Relaxed structures: Fm-3m Rb2S(110) on Pm-3m TlCl(110)

1 cell of Rb2S(110) on 2 of TlCl(110), with [1-10] along [1-10]; the film is strained by −1.6% and −1.6% in the plane and +1.5% along its normal. The learned potential PET-MAD placed the film on the substrate, for up to three pairs of terminations. DFT then relaxed up to 6 Å on each side of the interface, with the rest of the substrate held and the rest of the film rigid, and the same atoms of each slab alone.

The interface (14 Cl, 14 Rb, 7 S and 14 Tl atoms), relaxed in r2SCAN+rVV10:
49
Lattice="0 5.3686 0 -7.5924 0 0 0 0 50.4" pbc="T T F"
Tl -3.807 5.367 7.301
Tl -0.011 5.367 7.301
Cl -5.704 2.689 7.369
Cl -1.908 2.689 7.369
Cl -5.697 0 9.928
Cl -1.9 0 9.928
Tl -7.589 2.684 9.984
Tl -3.793 2.684 9.984
Tl -3.796 0 12.735
Tl 0 0 12.735
Cl -5.694 2.684 12.735
Cl -1.898 2.684 12.735
Cl -5.694 0 15.419
Cl -1.898 0 15.419
Tl -3.796 2.684 15.419
Tl 0 2.684 15.419
Tl -3.796 0 18.103
Tl 0 0 18.103
Cl -5.694 2.684 18.103
Cl -1.898 2.684 18.103
Tl -3.71 2.68 20.675
Cl -5.679 5.36 20.795
Cl -1.94 5.361 20.812
Tl -7.498 2.674 21.032
Tl -3.979 5.356 23.267
Cl -1.924 2.662 23.44
Cl -5.656 2.668 23.747
Tl -0.415 5.341 23.92
Rb -3.526 2.655 26.218
Rb -7.367 2.652 26.427
S -1.61 5.338 26.492
S -5.4 2.638 29.133
Rb -7.296 5.323 29.207
Rb -3.499 5.322 29.172
Rb -7.282 2.626 31.929
Rb -3.526 2.626 31.929
S -1.607 5.308 31.93
S -5.403 2.623 34.7
Rb -7.323 5.31 34.698
Rb -3.486 5.311 34.698
Rb -7.282 2.626 37.467
Rb -3.526 2.626 37.467
S -1.607 5.308 37.468
Rb -7.31 5.312 40.195
Rb -3.501 5.311 40.191
S -5.409 2.628 40.338
S -1.617 5.314 42.835
Rb -7.379 2.63 43.06
Rb -3.447 2.632 43.071

The strained slab of Fm-3m Rb2S(110) alone (14 Rb and 7 S atoms), relaxed in r2SCAN+rVV10:
21
Lattice="0 5.3686 0 -7.5924 0 0 0 0 30.24" pbc="T T F"
Rb -7.377 2.616 6.753
Rb -3.445 2.614 6.758
S -1.615 5.297 6.985
S -5.409 2.622 9.482
Rb -7.308 5.301 9.62
Rb -3.505 5.299 9.623
Rb -7.284 2.615 12.345
Rb -3.528 2.614 12.345
S -1.609 5.296 12.346
S -5.405 2.612 15.115
Rb -7.325 5.298 15.114
Rb -3.488 5.299 15.114
Rb -7.284 2.615 17.883
Rb -3.528 2.614 17.883
S -1.609 5.296 17.884
Rb -7.312 5.3 20.611
Rb -3.503 5.299 20.606
S -5.411 2.616 20.754
S -1.619 5.302 23.251
Rb -7.381 2.618 23.476
Rb -3.449 2.621 23.487
